Relaxed surfaces of WSO6 (P21/c)

Miller indices refer to the conventional cell with roughly a = 8.5 Å, b = 7.2 Å, c = 7.7 Å, beta = 91.0°. A slab's termination, or an adsorbate's site, needn't be the most stable one. Unless it was free, the lattice is the bulk crystal's, which may come from another functional.

A (100) slab (48 O, 8 S and 8 W atoms), relaxed in r2SCAN+rVV10:
64
Lattice="7.1561 0 0 0 7.9418 0 0 0 29.5675" pbc="T T F"
O 7.146 0.405 7.381
O 3.588 4.376 7.381
S 7.114 1.059 8.628
S 3.621 5.03 8.628
O 7.045 2.473 8.763
O 3.689 6.444 8.763
O 5.95 0.423 9.482
O 1.201 0.545 9.475
O 4.784 4.394 9.482
O 2.377 4.516 9.475
O 3.602 0.635 10.78
O 7.132 4.606 10.78
O 1.693 2.569 11.247
O 1.885 6.54 11.247
W 5.434 0.186 11.32
W 1.851 0.844 11.252
O 5.467 2.431 11.322
W 5.3 4.157 11.32
W 1.727 4.815 11.252
O 5.267 6.402 11.322
O 0.025 0.39 11.783
O 3.553 4.361 11.783
O 4.773 0.478 13.11
O 2.374 0.598 13.101
O 5.961 4.449 13.11
O 1.204 4.569 13.101
O 0.114 2.453 13.596
O 3.464 6.424 13.596
S 0.047 3.845 13.871
S 3.531 7.816 13.871
O 3.602 3.07 14.363
O 7.132 7.041 14.363
O 3.554 0.352 15.204
O 0.024 4.323 15.204
S 3.625 3.548 15.696
S 7.109 7.519 15.696
O 7.042 0.969 15.972
O 3.692 4.94 15.972
O 4.782 2.824 16.467
O 2.383 2.944 16.457
O 5.952 6.795 16.467
O 1.195 6.915 16.457
O 7.131 3.032 17.785
O 3.603 7.003 17.785
O 1.689 0.991 18.246
W 1.722 3.236 18.248
O 1.889 4.962 18.246
W 1.856 7.207 18.248
O 5.463 0.853 18.321
W 5.305 2.578 18.315
O 5.271 4.824 18.321
W 5.429 6.549 18.315
O 3.554 2.787 18.787
O 0.024 6.758 18.787
O 5.955 2.877 20.093
O 1.206 2.999 20.085
O 4.779 6.848 20.093
O 2.372 6.97 20.085
O 0.111 0.949 20.805
O 3.467 4.92 20.805
S 0.043 2.363 20.94
S 3.536 6.334 20.94
O 0.01 3.017 22.187
O 3.568 6.988 22.187

A (100) slab (72 O, 12 S and 12 W atoms), relaxed in r2SCAN+rVV10 with the first 40 atoms held:
96
Lattice="7.1561 0 0 0 7.9418 0 0 0 36.6133" pbc="T T F"
S 0.072 3.825 13.832
S 3.506 7.795 13.832
O 3.634 3.079 14.416
O 7.1 7.05 14.416
O 3.522 0.343 15.152
O 0.056 4.314 15.152
S 3.65 3.568 15.736
S 7.084 7.539 15.736
O 7.027 0.985 15.993
O 3.707 4.956 15.993
O 4.8 2.867 16.514
O 2.408 2.978 16.491
O 5.934 6.837 16.514
O 1.17 6.949 16.491
O 7.135 3.032 17.814
O 3.599 7.003 17.814
O 1.745 1.015 18.247
W 1.703 3.274 18.249
O 1.833 4.986 18.247
W 1.875 7.245 18.249
O 5.411 0.901 18.366
W 5.281 2.612 18.364
O 5.323 4.872 18.366
W 5.453 6.583 18.364
O 3.557 2.854 18.8
O 0.021 6.825 18.8
O 5.986 2.908 20.122
O 1.222 3.02 20.099
O 4.748 6.879 20.122
O 2.356 6.991 20.099
O 0.129 0.93 20.62
O 3.449 4.901 20.62
S 0.072 2.318 20.877
S 3.506 6.289 20.877
O 3.634 1.572 21.462
O 7.1 5.543 21.462
O 0.056 2.807 22.197
O 3.522 6.778 22.197
S 3.65 2.062 22.782
S 7.084 6.033 22.782
O 7.118 0.377 7.34
O 3.616 4.348 7.34
S 7.093 1.03 8.587
S 3.641 5.001 8.587
O 7.031 2.445 8.722
O 3.703 6.415 8.722
O 5.937 0.397 9.449
O 1.188 0.514 9.427
O 4.797 4.368 9.449
O 2.39 4.485 9.427
O 3.6 0.617 10.735
O 7.135 4.588 10.735
W 1.848 0.817 11.197
O 1.682 2.542 11.193
W 1.73 4.788 11.197
O 1.896 6.513 11.193
W 5.431 0.159 11.292
O 5.478 2.404 11.292
W 5.303 4.129 11.292
O 5.257 6.375 11.292
O 0.023 0.352 11.746
O 3.555 4.323 11.746
O 2.358 0.574 13.05
O 1.22 4.545 13.05
O 4.756 0.453 13.072
O 5.978 4.424 13.072
O 0.134 2.431 13.564
O 3.444 6.401 13.564
O 3.712 3.456 23.049
O 7.022 7.427 23.049
O 2.4 1.462 23.541
O 1.178 5.433 23.541
O 4.799 1.341 23.563
O 5.936 5.312 23.563
O 7.133 1.563 24.868
O 3.601 5.534 24.868
W 1.725 1.757 25.322
O 1.899 3.482 25.322
W 1.853 5.728 25.322
O 1.679 7.453 25.322
W 5.308 1.098 25.416
O 5.26 3.345 25.421
W 5.426 5.069 25.416
O 5.474 7.315 25.421
O 3.557 1.299 25.878
O 0.021 5.269 25.878
O 5.968 1.401 27.187
O 1.219 1.519 27.164
O 4.766 5.372 27.187
O 2.359 5.49 27.164
O 3.453 3.442 27.891
O 0.125 7.413 27.891
S 0.063 0.885 28.026
S 3.515 4.856 28.026
O 0.038 1.538 29.273
O 3.54 5.509 29.273
